Relaxed structures from a DFT study of the reaction ScCl3* + H* → ScCl2* + HCl* on Al/Sc-terminated Al3Sc(111) precovered with 10.3 H per nm²

They can include metastable forms and reference structures, such as a clean host or a free molecule. Learned potentials proposed many of the starting structures, and made any amorphous part.

A slab (Al48H12Sc16), relaxed in rev-vdW-DF2 with the first 32 atoms held:
76
Lattice="11.5808 0 0 -5.7904 10.0292 0 0 0 25" pbc="T T F"
Sc 0 0 6
Al 2.895 0 6
Sc 5.79 0 6
Al 8.686 0 6
Al -1.448 2.507 6
Al 1.448 2.507 6
Al 4.343 2.507 6
Al 7.238 2.507 6
Sc -2.895 5.015 6
Al 0 5.015 6
Sc 2.895 5.015 6
Al 5.79 5.015 6
Al -4.343 7.522 6
Al -1.448 7.522 6
Al 1.448 7.522 6
Al 4.343 7.522 6
Al 1.448 0.836 8.364
Al 4.343 0.836 8.364
Al 7.238 0.836 8.364
Al 10.133 0.836 8.364
Sc 0 3.343 8.364
Al 2.895 3.343 8.364
Sc 5.79 3.343 8.364
Al 8.686 3.343 8.364
Al -1.448 5.85 8.364
Al 1.448 5.85 8.364
Al 4.343 5.85 8.364
Al 7.238 5.85 8.364
Sc -2.895 8.358 8.364
Al 0 8.358 8.364
Sc 2.895 8.358 8.364
Al 5.79 8.358 8.364
Al 0.007 1.656 10.716
Sc 2.887 1.692 10.7
Al 1.455 4.178 10.738
Al 4.343 4.173 10.71
Al 2.892 6.658 10.712
Sc 5.772 6.708 10.694
Al -4.363 9.2 10.707
Al 4.343 9.206 10.71
Al 5.789 1.603 10.756
Sc 8.703 1.707 10.756
Al -1.408 4.197 10.828
Al 7.243 4.18 10.778
Al -2.901 6.625 10.753
Sc 0.005 6.723 10.75
Al -1.492 9.196 10.814
Al 1.455 9.184 10.812
Al 5.763 5.026 13.001
Al 2.784 0.046 13.104
Al -1.345 2.426 13.125
Al 7.155 2.396 13.098
Al 4.4 2.474 13.085
Sc 2.957 4.939 13.115
Al -1.551 7.397 13.097
Al -4.312 7.512 13.081
Al 4.267 7.505 13.085
Al 2.919 10.013 13.073
Sc 5.757 9.956 13.117
Al 1.402 2.462 13.155
Al 0.105 5.03 13.154
Al 1.519 7.393 13.183
Sc 8.667 4.817 13.292
Sc -0.029 9.84 13.282
H 7.363 0.793 14.126
H 10.004 0.776 14.149
H 4.184 0.877 14.099
H 3.056 3.166 14.139
H -1.343 5.832 14.143
H 4.513 5.853 14.1
H 7.057 5.882 14.079
H 5.748 8.146 14.116
H 7.554 3.482 14.338
H -1.193 8.536 14.296
H -1.801 3.494 14.35
H 1.058 8.51 14.37
